Relaxed structures: amorphous SiO2/HfO2 with an oxide layer of 50% Ba and 50% Mo

Each slab has the added oxide between SiO2 below and HfO2 above. Learned potentials melted, quenched and relaxed it. DFT then relaxed only its middle, for up to 12 steps.

A slab (Ba4Hf24Mo4O112Si24), relaxed in r2SCAN:
168
Lattice="10.5 0 0 0 10.5 0 0 0 30" pbc="T T F"
O 0.84 8.941 5.172
O 9.098 7.178 5.415
O 3.725 9.862 5.436
O 5.346 7.885 5.492
O 6.382 10.398 5.626
O 1.665 0.791 5.739
O 8.989 4.465 5.677
O 8.192 1.866 5.832
O 2.261 3.598 5.904
O 4.191 5.452 5.868
O 6.791 5.821 5.892
Si 2.143 9.735 5.877
Si 9.937 8.491 5.952
O 8.937 9.77 6.041
Si 5.168 9.394 6.059
Si 8.383 5.905 6.162
Si 7.77 0.373 6.34
Si 5.375 6.476 6.29
Si 1.586 2.216 6.502
Si 9.028 3.075 6.529
O 0.037 2.566 6.708
Si 2.922 4.879 6.696
O 1.899 6.135 6.935
O 2.336 8.826 7.238
O 10.449 7.977 7.406
Si 1.474 7.513 7.714
O 5.347 9.317 7.688
O 8.534 5.994 7.787
O 7.542 0.557 7.936
O 2.355 1.893 7.888
O 5.153 6.781 7.887
O 8.458 3.424 8.027
O 3.437 4.273 8.126
Si 5.214 8.133 8.803
Si 2.932 2.97 8.941
Si 8.52 4.809 8.897
O 1.635 7.252 9.288
Si 7.587 0.646 9.547
O 3.951 8.6 9.676
O 9.873 4.957 9.76
O 4.05 2.262 9.871
O 1.727 3.446 9.903
O 7.254 4.847 9.886
O 6.429 7.876 9.886
O 9.037 0.151 10.032
O 7.287 2.058 10.311
O 6.454 10.278 10.339
O 0.613 9.332 10.521
Si 1.233 7.857 10.728
Si 10.254 0.069 11.087
O 0.485 1.501 11.13
Si 6.448 8.869 11.183
Si 3.693 9.073 11.198
O 3.305 0.137 11.294
Si 10.07 5.345 11.324
Si 3.816 1.661 11.367
Si 1.253 2.903 11.353
O 0.312 6.769 11.446
Si 7.135 5.084 11.495
O 2.503 8.126 11.709
Si 6.795 2.089 11.864
O 5.902 5.942 11.923
O 0.36 4.084 11.996
O 8.621 5.559 11.987
O 5.057 8.848 12.039
O 2.675 2.563 12.128
O 5.206 1.823 12.163
O 7.018 3.617 12.331
O 7.612 8.898 12.295
O 9.791 10.227 12.607
O 7.567 1.055 12.867
O 2.373 5.679 13.18
Si 8.287 10.095 13.192
Ba 4.827 4.785 13.76
O 10.203 6.337 14.068
O 0.508 2.28 14.206
O 7.219 6.347 14.372
Mo 1.611 6.494 14.509
O 2.868 0.697 14.741
O 1.727 8.225 14.7
O 8.238 9.855 14.78
Mo 8.719 6.107 15.14
Mo 1.733 1.871 15.348
O 3.51 6.395 15.389
O 2.667 3.334 15.848
O 8.675 4.503 15.809
Ba 4.082 9.063 15.806
Ba 8.616 1.972 16.06
O 1.228 5.638 16.076
O 8.892 7.395 16.393
O 0.739 1.142 16.675
Hf 7.723 9.208 16.735
O 6.514 0.309 16.814
O 6.221 7.948 16.781
O 5.066 4.343 16.883
Hf 3.231 5.122 16.87
Ba 0.569 7.559 17.891
O 9.438 9.852 18.006
O 3.98 6.485 18.224
O 4.609 2.173 18.537
O 7.183 2.36 18.488
O 1.864 5.177 18.536
O 9.806 5.25 18.546
O 4.568 9.383 18.473
O 1.894 9.653 18.469
O 9.841 2.564 18.565
Hf 5.835 3.922 18.666
O 6.855 5.789 18.68
Hf 0.6 0.642 18.762
Hf 5.814 0.552 18.797
O 1.741 2.498 18.757
Hf 5.744 7.583 18.803
O 7.098 9.218 18.776
Mo 0.445 3.999 19.225
O 9.499 7.577 19.913
O 4.317 4.213 20.007
Hf 3.281 2.292 20.11
Hf 8.414 2.286 20.132
Hf 8.341 5.886 20.095
Hf 3.134 6.003 20.117
Hf 8.578 9.317 20.107
Hf 3.175 9.353 20.06
O 9.672 0.573 20.27
O 4.36 0.539 20.379
O 4.407 7.614 20.39
O 1.834 0.632 20.537
O 7.101 0.655 20.497
O 7.177 4.013 20.516
O 1.862 7.565 20.487
O 1.791 4.113 20.644
O 7.08 7.504 20.58
O 9.782 4.002 20.651
O 2.994 2.328 22.226
O 8.243 2.339 22.218
O 2.996 5.834 22.225
O 8.246 5.825 22.218
O 2.993 9.33 22.226
O 8.241 9.327 22.217
O 0.469 2.333 22.412
O 5.717 2.333 22.413
O 0.472 5.833 22.417
O 5.72 5.831 22.411
O 0.467 9.332 22.412
O 5.715 9.332 22.413
Hf 1.586 0.582 22.708
Hf 6.832 0.582 22.701
Hf 1.589 4.082 22.709
Hf 6.84 4.082 22.703
Hf 1.588 7.583 22.71
Hf 6.835 7.582 22.7
Hf 4.254 2.33 23.808
Hf 9.501 2.331 23.802
Hf 4.256 5.83 23.806
Hf 9.501 5.829 23.804
Hf 4.251 9.33 23.809
Hf 9.499 9.33 23.801
O 0.149 0.581 24.23
O 2.96 0.58 24.18
O 5.402 0.582 24.233
O 8.209 0.583 24.166
O 0.154 4.08 24.232
O 2.965 4.083 24.178
O 5.407 4.081 24.231
O 8.212 4.084 24.179
O 0.151 7.583 24.233
O 2.963 7.583 24.182
O 5.405 7.58 24.23
O 8.211 7.579 24.17

A slab (Ba4Hf24Mo4O112Si24), relaxed in r2SCAN:
168
Lattice="10.5 0 0 0 10.5 0 0 0 30" pbc="T T F"
O 9.739 0.756 5.146
O 1.187 9.284 5.275
O 9.006 8.667 5.473
O 8.738 3.546 5.572
O 8.251 6.157 5.557
Si 10.173 9.781 5.732
O 2.245 6.961 5.932
O 3.973 8.956 5.875
O 6.047 0.08 5.991
Si 9.345 2.083 6.056
O 5.645 2.652 6.082
O 3.972 4.904 6.082
O 6.487 8.022 6.144
Si 2.411 8.58 6.147
Si 8.047 7.609 6.271
Si 8.325 4.835 6.494
O 3.032 2.526 6.6
Si 5.438 9.182 6.55
O 0.265 2.458 6.722
Si 4.377 3.445 6.714
Si 6.451 1.424 6.794
O 8.058 1.578 6.917
Si 2.793 5.747 6.861
O 1.712 4.614 7.332
O 6.914 4.845 7.341
Si 1.647 2.975 7.355
O 10.213 9.863 7.353
O 9.506 5.06 7.607
O 2.159 9.079 7.683
O 8.411 7.379 7.88
O 3.34 6.514 8.173
O 5.422 9.258 8.193
O 5.941 1.275 8.327
O 4.755 3.789 8.274
O 0.404 7.352 8.276
Si 0.667 8.96 8.297
Si 9.608 6.411 8.505
Si 6.05 4.673 8.722
O 1.731 2.239 8.784
Si 5.702 10.457 9.267
O 5.588 6.077 9.382
Si 4.044 6.538 9.637
O 7.218 4.038 9.7
O 0.388 9.351 9.831
O 9.914 3.334 9.876
O 4.246 0.072 10.034
O 9.243 5.867 10
Si 0.854 2.611 10.117
Si 8.695 4.336 10.331
O 6.855 10.138 10.293
O 3.821 7.947 10.377
O 3.476 5.346 10.603
O 0.594 1.238 10.866
O 1.77 3.484 11.115
Si 3.82 9.43 11.101
Si 0.766 10.183 11.144
O 2.267 9.792 11.561
Si 3.037 4.266 11.689
O 8.455 4.201 11.925
O 4.182 3.271 12.311
O 10.255 9.977 12.42
Ba 7.194 9.297 12.475
O 4.651 9.519 12.454
O 5.221 6.745 12.7
O 8.957 1.767 12.803
O 2.463 5.086 12.999
Si 8.23 3.171 13.156
O 10.191 6.251 13.178
O 6.644 2.744 13.291
Si 9.968 0.711 13.52
O 1.898 7.91 13.619
Si 5.111 3.101 13.655
Mo 1.346 6.313 13.781
O 0.792 1.338 14.115
Mo 5.35 6.344 14.342
Ba 2.91 10.283 14.259
O 5.122 4.52 14.403
O 8.88 3.903 14.456
O 9.01 10.499 14.653
O 4.462 2.083 14.773
O 7.127 6.159 14.832
O 5.881 8.359 14.93
Hf 9.048 5.889 15.045
O 3.897 6.681 15.283
O 9.196 7.943 15.258
O 0.965 5.813 15.443
O 0.933 9.339 15.98
Mo 9.74 9.453 16.125
Ba 0.624 2.947 16.194
Si 4.062 2.39 16.414
O 3.217 3.726 16.543
O 3.665 9.009 16.538
Mo 5.35 8.639 16.61
O 2.969 1.178 16.815
O 9.283 5.592 16.922
O 9.825 0.864 17.069
O 6.316 10.033 17.063
O 5.396 2.086 17.304
Ba 2.694 6.023 17.7
O 5.63 7.179 17.681
O 9.305 9.014 17.79
Hf 2.656 0.485 18.674
O 0.586 4.348 18.662
Hf 5.869 0.827 18.805
O 4.438 9.828 18.835
O 7.758 4.551 18.924
Hf 9.55 5.725 18.853
O 1.095 9.698 18.858
Hf 9.829 0.399 18.953
O 4.656 4.846 18.97
O 7.761 0.032 19.206
O 1.161 1.705 19.242
Hf 6.301 5.968 19.271
O 0.393 7.032 19.379
O 8.119 7.125 19.446
O 3.924 1.767 19.572
O 6.291 2.293 20.139
O 2.888 7.475 20.108
O 9.399 2.102 20.153
Hf 0.755 3.355 20.328
Hf 4.464 3.507 20.392
Hf 1.13 8.468 20.428
Hf 7.723 8.855 20.413
Hf 7.904 3.355 20.514
O 5.937 7.499 20.509
Hf 4.339 8.718 20.531
O 9.665 9.555 20.807
O 2.577 4.172 20.866
O 9.628 4.661 20.891
O 2.66 9.961 20.948
O 6.188 4.724 21.007
O 6.055 10.003 20.963
O 0.854 3.449 22.581
O 4.379 3.449 22.583
O 7.867 3.447 22.587
O 0.869 8.699 22.579
O 4.389 8.701 22.576
O 7.879 8.698 22.581
O 0.87 0.727 22.772
O 4.375 0.728 22.77
O 7.873 0.728 22.779
O 0.872 5.974 22.779
O 4.377 5.976 22.78
O 7.873 5.977 22.785
Hf 2.622 4.868 23.064
Hf 6.125 4.863 23.073
Hf 9.619 4.862 23.07
Hf 2.623 10.118 23.056
Hf 6.125 10.114 23.06
Hf 9.621 10.113 23.063
Hf 0.866 2.2 24.164
Hf 4.371 2.199 24.165
Hf 7.869 2.2 24.172
Hf 0.875 7.452 24.165
Hf 4.38 7.454 24.164
Hf 7.878 7.454 24.171
O 2.614 3.498 24.531
O 6.119 3.496 24.549
O 9.613 3.497 24.547
O 9.626 8.749 24.542
O 2.63 8.752 24.528
O 6.13 8.75 24.54
O 2.62 1.059 24.582
O 6.117 1.054 24.587
O 9.622 1.054 24.59
O 2.626 6.312 24.588
O 6.125 6.308 24.596
O 9.628 6.306 24.594

A slab (Ba4Hf24Mo4O112Si24), relaxed in r2SCAN:
168
Lattice="10.5 0 0 0 10.5 0 0 0 30" pbc="T T F"
O 8.508 2.124 5.236
O 8 7.351 5.247
O 0.157 7.94 5.204
O 2.84 7.321 5.286
O 0.565 1.267 5.391
O 2.162 9.77 5.4
O 5.884 2.443 5.476
O 5.411 6.386 5.451
O 3.276 1.653 5.607
O 7.429 4.682 5.604
O 9.048 9.944 5.602
Si 1.643 8.293 5.783
Si 9.534 1 5.869
Si 7.337 3.072 5.91
Si 6.974 6.236 5.923
Si 9.2 8.319 5.853
Si 1.981 0.748 6.016
Si 3.934 6.487 6.145
Si 4.66 1.943 6.425
O 3.195 5.057 6.371
O 4.979 0.571 7.241
O 1.437 8.235 7.38
O 9.583 1.3 7.473
O 7.467 2.858 7.518
O 4.41 3.12 7.515
O 7.012 6.582 7.524
O 9.196 7.953 7.456
O 9.839 4.321 7.643
O 4.149 7.168 7.587
O 1.915 0.639 7.661
Si 3.121 4.091 7.658
O 1.792 3.168 7.79
O 7.395 0.229 8.088
Si 8.22 1.629 8.276
Si 5.835 0.018 8.494
Si 8.152 7.243 8.484
Si 1.863 1.843 8.753
O 5.274 9.078 8.847
Si 10.115 5.118 8.917
Si 1.339 7.683 8.887
O 0.923 6.121 8.975
Si 4.305 7.808 9.037
O 3.286 4.713 9.18
O 8.797 6.061 9.379
O 2.79 8.01 9.579
O 0.564 1.837 9.685
O 8.03 8.39 9.68
O 3.025 1.417 9.784
O 8.484 2.208 9.771
O 0.243 8.472 9.755
O 5.74 0.947 9.858
O 5.11 6.942 10.163
Si 9.91 2.633 10.431
O 10.099 4.231 10.382
Si 9.379 8.768 10.539
O 4.993 3.412 10.659
Si 3.555 4.216 10.705
O 9.558 10.336 10.926
Si 5.489 1.881 11.157
Ba 7.388 4.672 11.22
Si 2.744 1.595 11.386
O 2.471 3.216 11.433
O 3.632 5.488 11.691
Si 4.701 6.717 11.737
O 1.563 0.652 11.981
O 4.201 1.281 12.032
O 9.911 2.117 11.993
O 9.343 7.995 11.979
Si 10.422 0.567 12.101
O 6.697 2.201 12.133
O 3.872 8.023 12.322
O 6.003 6.369 12.573
Si 9.868 8.492 13.449
O 10.081 10.178 13.427
O 0.945 7.947 13.585
Mo 2.769 8.262 13.813
O 2.938 9.829 14.407
O 8.936 8.104 14.646
Ba 6.347 1.977 14.684
O 5.218 4.325 15.032
O 3.46 7.22 14.975
Ba 6.442 6.89 15.09
O 5.98 9.91 15.283
O 8.162 3.593 15.795
O 2.559 4.34 15.867
Mo 4.133 4.191 16.433
O 10.334 5.129 16.379
Ba 9.816 10.121 16.464
O 4.413 2.485 17.026
Mo 6.175 9.738 17.015
O 7.424 0.843 17.052
O 0.585 1.595 17.083
Mo 8.912 4.53 17.057
O 7.671 5.873 17.274
O 7.503 8.578 17.274
O 4.63 5.669 17.432
O 4.766 8.679 17.352
O 9.017 3.316 18.555
O 5.738 0.231 18.68
O 2.635 0.515 18.809
Hf 0.945 1.676 18.914
O 2.578 3.076 18.935
O 2.342 5.812 18.899
O 9.66 5.795 18.898
Hf 4.055 7.065 18.887
O 2.367 8.294 18.889
O 9.67 8.38 18.868
O 9.491 0.71 18.996
Hf 7.651 1.587 19.006
O 6.036 2.918 19.007
Hf 7.957 7.136 19.005
Hf 4.203 1.77 19.155
O 6.018 7.708 19.266
Hf 0.772 6.98 19.413
O 7.572 5.496 20.233
O 4.414 5.478 20.251
Hf 9.481 4.346 20.424
Hf 2.507 4.425 20.393
Hf 2.537 9.675 20.406
Hf 9.521 9.732 20.442
O 7.568 0.193 20.482
Hf 6.017 4.258 20.49
Hf 5.91 9.427 20.461
O 0.816 0.241 20.582
O 4.317 0.267 20.68
O 0.587 3.034 20.652
O 0.737 5.537 20.84
O 4.131 8.207 20.831
O 7.898 8.227 20.847
O 4.22 2.984 20.893
O 7.842 2.966 20.885
O 0.733 8.261 20.95
O 2.493 4.122 22.542
O 5.99 4.128 22.54
O 9.492 4.122 22.537
O 2.494 9.37 22.541
O 5.992 9.377 22.538
O 9.489 9.373 22.538
O 2.491 1.593 22.734
O 5.991 1.6 22.732
O 9.492 1.596 22.734
O 2.491 6.843 22.735
O 9.492 6.845 22.729
O 5.991 6.85 22.739
Hf 0.743 2.71 23.023
Hf 4.24 2.713 23.023
Hf 7.742 2.714 23.021
Hf 0.742 7.959 23.021
Hf 4.24 7.962 23.025
Hf 7.742 7.964 23.021
Hf 2.491 0.123 24.125
Hf 5.991 0.127 24.122
Hf 9.49 0.124 24.123
Hf 2.491 5.373 24.127
Hf 5.991 5.377 24.127
Hf 9.491 5.376 24.121
O 4.24 1.273 24.549
O 7.74 1.274 24.547
O 0.741 4.08 24.495
O 4.242 4.081 24.498
O 7.742 4.082 24.495
O 0.738 6.522 24.55
O 7.744 6.524 24.549
O 0.74 9.329 24.492
O 4.242 9.331 24.499
O 7.741 9.332 24.497
O 0.741 1.271 24.553
O 4.239 6.522 24.553

A slab (Ba4Hf24Mo4O112Si24), relaxed in r2SCAN:
168
Lattice="10.5 0 0 0 10.5 0 0 0 31" pbc="T T F"
O 2.934 7.616 5.407
O 2.021 5.082 5.56
O 2.283 10.496 5.775
O 10.009 3.853 5.925
O 4.697 5.555 5.965
Si 3.159 6.142 6.09
O 1.854 2.555 6.18
O 7.084 4.106 6.181
Si 2.674 8.983 6.288
Si 1.091 3.98 6.358
O 6.705 0.15 6.539
O 4.266 1.364 6.746
O 9.384 10.019 6.735
Si 2.622 1.268 6.758
Si 8.585 3.684 6.772
Si 6.032 5.204 6.855
O 4.204 9.258 6.866
Si 5.177 0.056 7.145
O 8.49 2.088 7.115
O 6.965 6.523 7.108
O 1.292 8.655 7.12
Si 8.154 0.487 7.266
O 9.471 7.399 7.338
Si 10.236 8.835 7.531
O 2.877 6.383 7.678
O 1.141 4.42 7.925
O 8.774 4.814 7.952
Si 8.352 6.4 7.971
O 2.164 1.002 8.318
O 5.543 4.683 8.328
Si 2.068 5.465 8.741
O 5.476 10.496 8.708
O 8.065 0.122 8.844
O 10.206 9.215 9.112
O 1.029 6.379 9.542
O 8.151 6.78 9.517
O 3.213 4.819 9.659
Si 4.833 4.917 9.739
Si 2.335 1.246 9.917
Si 9.08 10.053 9.981
Si 4.753 10.38 10.149
O 3.916 1.28 10.281
O 1.715 2.711 10.261
O 5.245 6.331 10.417
O 3.665 9.184 10.369
O 5.209 3.729 10.769
O 1.693 0.093 10.877
O 9.577 0.814 10.872
Si 8.456 7.324 11.004
O 8.399 8.95 10.972
Si 0.947 6.557 11.139
O 5.792 10.223 11.407
O 9.92 6.88 11.543
O 1.998 7.703 11.56
Si 2.482 9.315 11.624
Si 1.645 3.5 11.673
O 1.305 5.076 11.748
Si 5.704 6.54 11.967
O 7.326 6.679 11.977
Si 9.61 1.614 12.298
O 8.236 2.521 12.319
Si 4.702 3.758 12.312
O 0.441 2.674 12.426
O 3.107 3.328 12.449
O 5.144 7.869 12.667
O 5.029 5.293 12.805
Si 5.192 9.517 12.761
O 3.569 9.834 12.819
O 1.258 9.453 13.026
O 5.672 2.765 13.141
Si 7.246 2.904 13.536
O 9.745 0.741 13.609
O 7.599 4.402 14.144
O 5.825 9.851 14.177
O 9.464 7.989 14.309
Mo 0.553 8.664 14.468
Ba 1.615 1.556 14.594
O 7.613 2.148 14.924
O 3.57 3.555 15.234
O 1.67 7.473 15.197
Ba 8.102 10.165 15.401
Ba 4.276 8.345 15.647
O 9.95 3.891 15.673
O 0.36 9.914 15.709
Mo 8.235 3.891 15.861
O 5.187 5.982 16.108
Mo 4.396 4.384 16.527
O 2.816 10.385 16.544
O 7.953 5.453 16.632
O 6.084 3.503 16.654
Ba 0.472 6.075 17.223
O 0.658 1.433 17.417
O 8.308 2.655 17.39
O 2.958 5.108 17.483
Mo 1.632 10.463 17.843
O 8.726 7.545 18.03
O 6.2 8.622 18.014
O 0.908 8.834 18.09
O 8.601 10.308 18.136
O 4.424 3.445 18.34
Hf 6.953 6.751 18.276
Hf 6.451 2.956 18.634
Hf 9.424 1.661 18.802
O 5.404 1.064 18.901
O 7.398 4.689 18.98
O 2.766 0.275 19.197
Hf 6.857 10.118 19.26
Hf 9.686 8.713 19.434
O 2.019 6.331 19.492
O 4.977 6.33 19.529
Hf 3.465 4.991 19.553
O 0.194 0.284 19.661
O 7.671 1.678 19.748
O 2.335 3.172 19.779
O 10.004 3.492 19.752
Hf 3.876 1.81 20.045
O 10.051 6.695 20.011
O 7.354 6.859 20.254
Hf 8.799 5.149 20.358
O 5.251 3.437 20.589
O 8.361 9.534 20.636
O 5.829 9.321 20.896
O 0.664 8.631 21.07
Hf 0.988 3.317 21.31
Hf 1.272 6.699 21.268
Hf 5.579 7.25 21.308
Hf 0.728 0.041 21.622
O 2.209 1.517 21.628
O 2.604 4.93 21.563
O 4.686 1.208 21.804
O 3.492 7.766 21.765
O 10.083 1.68 21.941
O 7.837 4.338 21.89
O 10.4 5.023 21.876
Hf 6.034 3.571 22.475
O 5.19 5.555 22.565
Hf 6.012 10.372 22.634
O 7.001 1.806 22.888
O 7.591 6.852 22.955
O 5.568 8.242 23.212
O 2.041 10.05 23.21
O 1.676 3.406 23.335
O 10.052 10.025 23.334
O 1.895 6.666 23.35
Hf 3.252 1.414 23.472
Hf 8.858 1.271 23.624
O 4.301 3.232 23.625
Hf 3.195 5.027 23.649
Hf 8.891 5.094 23.59
O 9.938 6.884 23.588
Hf 3.483 8.451 23.659
O 9.547 3.19 23.829
O 4.479 10.375 23.897
Hf 8.554 8.393 23.995
O 7.551 10.187 23.993
O 6.982 4.606 24.369
Hf 6.109 6.471 24.448
O 4.113 6.617 24.71
Hf 0.859 10.124 24.923
Hf 0.683 3.239 25.029
Hf 0.798 6.777 25.049
O 2.071 1.456 25.135
O 10.067 1.274 25.317
O 2.152 8.502 25.289
O 2.064 4.881 25.358
O 10.088 5.064 25.37
O 7.384 7.597 25.4
O 10.125 8.534 25.474

A slab (Ba4Hf24Mo4O112Si24), relaxed in r2SCAN:
168
Lattice="10.5 0 0 0 10.5 0 0 0 31" pbc="T T F"
O 0.076 7.246 5.48
O 2.615 6.814 5.656
O 7.717 6.801 6.009
O 5.443 2.107 6.147
O 3.907 4.44 6.061
O 1.752 9.341 6.122
O 6.523 4.466 6.198
Si 1.427 7.761 6.232
O 3.986 0.092 6.306
O 5.176 6.732 6.298
Si 9.23 7.217 6.409
Si 3.738 6.014 6.489
O 6.92 10.473 6.492
Si 5.208 3.607 6.624
O 9.103 8.836 6.595
Si 5.449 0.635 6.826
Si 6.545 5.991 6.765
Si 2.524 10.424 7.054
O 1.488 1.186 7.28
Si 8.323 10.082 7.263
O 9.348 0.839 7.465
O 10.342 3.313 7.494
O 9.539 5.99 7.453
O 1.266 7.563 7.848
Si 0.108 1.765 7.974
O 3.376 6.123 8.073
O 5.057 3.62 8.24
Si 10.142 4.735 8.274
O 5.37 0.556 8.445
O 6.45 5.825 8.416
O 2.964 9.984 8.572
O 7.96 9.428 8.689
Si 2.001 6.512 8.845
O 1.083 5.178 8.884
Si 5.653 4.68 9.303
Si 4.172 0.146 9.451
O 0.28 1.641 9.547
O 9.074 4.851 9.503
O 3.583 1.551 10.125
O 9.46 7.512 10.079
Si 8.587 8.991 10.169
O 6.788 4.153 10.316
O 4.403 5.097 10.263
O 2.157 7.04 10.365
O 4.728 9.749 10.605
O 9.388 10.314 10.626
Si 9.326 5.961 10.688
Ba 5.537 7.538 10.711
Si 10.401 0.995 10.99
O 7.453 8.829 11.247
O 1.669 2.864 11.318
O 10.479 5.031 11.434
Si 3.081 2.091 11.559
O 1.023 0.184 11.805
O 9.858 2.285 11.873
Si 6.772 3.704 11.914
Si 4.275 4.829 11.898
O 8.236 6.25 11.875
O 6.335 2.225 11.95
Si 0.397 3.56 12.043
Si 2.288 7.189 12.002
O 3.829 3.355 12.236
O 2.706 8.717 12.238
O 3.478 6.133 12.396
O 5.764 4.918 12.473
Ba 6.178 0.067 12.695
O 3.243 0.878 12.661
O 8.037 3.998 12.924
Si 2.136 10.146 12.87
O 1.115 6.78 13.027
Si 8.232 5.543 13.361
O 5.414 8.053 13.443
O 0.849 4.046 13.532
Si 0.673 5.582 14.098
O 9.559 5.806 14.211
O 7.086 6.142 14.352
O 1.744 9.88 14.364
O 7.621 9.059 14.537
Mo 6.464 7.836 14.795
O 4.538 3.435 15.318
O 1.326 5.814 15.524
O 2.007 2.406 15.89
O 8.71 2.426 15.91
O 5.321 8.457 16.108
Ba 1.56 8.314 16.213
Mo 3.603 2.638 16.487
O 7.766 7.249 16.625
O 4.363 1.008 16.877
O 7.042 0.505 17.171
Mo 8.275 1.776 17.409
Ba 0.584 4.111 17.538
Hf 5.261 9.827 17.569
O 3.237 3.766 17.907
O 10.001 6.518 17.888
O 9.6 9.093 17.921
O 9.915 1.298 18.093
Mo 8.599 7.506 18.101
O 3.456 9.114 18.129
O 7.531 3.191 18.262
O 6.706 8.701 18.556
O 7.883 6.214 19.42
O 2.064 5.854 19.498
Hf 10.194 10.198 19.547
O 1.588 0.595 19.619
O 5.105 2.953 19.633
O 5.092 0.005 19.759
O 8.293 0.612 19.83
O 5.1 5.506 19.804
Hf 3.32 4.241 19.922
Hf 6.794 4.19 19.956
Hf 2.997 9.635 19.964
O 1.441 3.322 20.078
O 1.133 8.658 20.191
O 8.885 8.583 20.332
Hf 6.966 9.607 20.296
O 8.758 3.613 20.533
O 3.529 8.038 21.038
Hf 1.65 6.853 21.072
Hf 5.019 1.69 21.213
Hf 1.666 1.826 21.269
Hf 5.03 6.743 21.34
Hf 8.437 6.834 21.292
Hf 8.417 1.938 21.387
O 3.424 2.9 21.533
O 6.602 8.055 21.46
O 10.277 0.811 21.595
O 6.616 2.914 21.561
O 3.251 0.384 21.698
O 10.295 6.131 21.662
O 3.279 5.594 21.79
O 6.844 5.551 21.772
O 6.732 0.445 21.852
O 1.529 1.629 23.445
O 5.02 1.629 23.444
O 8.526 1.624 23.442
O 1.533 6.876 23.426
O 5.016 6.877 23.427
O 8.526 6.87 23.424
O 1.528 4.347 23.637
O 5.028 4.348 23.638
O 8.527 4.342 23.628
O 1.53 9.601 23.627
O 5.026 9.601 23.628
O 8.528 9.597 23.621
Hf 3.278 0.22 23.925
Hf 6.778 0.214 23.92
Hf 10.279 0.214 23.92
Hf 3.277 5.464 23.916
Hf 6.778 5.458 23.911
Hf 10.278 5.458 23.911
Hf 1.528 2.877 25.032
Hf 5.027 2.878 25.031
Hf 8.528 2.875 25.028
Hf 1.53 8.124 25.012
Hf 5.026 8.126 25.013
Hf 8.528 8.123 25.007
O 3.277 1.582 25.407
O 6.778 1.579 25.397
O 10.277 1.577 25.4
O 6.781 4.024 25.45
O 10.274 4.022 25.449
O 3.276 6.831 25.391
O 6.776 6.83 25.378
O 10.279 6.827 25.379
O 3.278 9.274 25.444
O 6.78 9.27 25.439
O 10.276 9.267 25.437
O 3.278 4.026 25.45
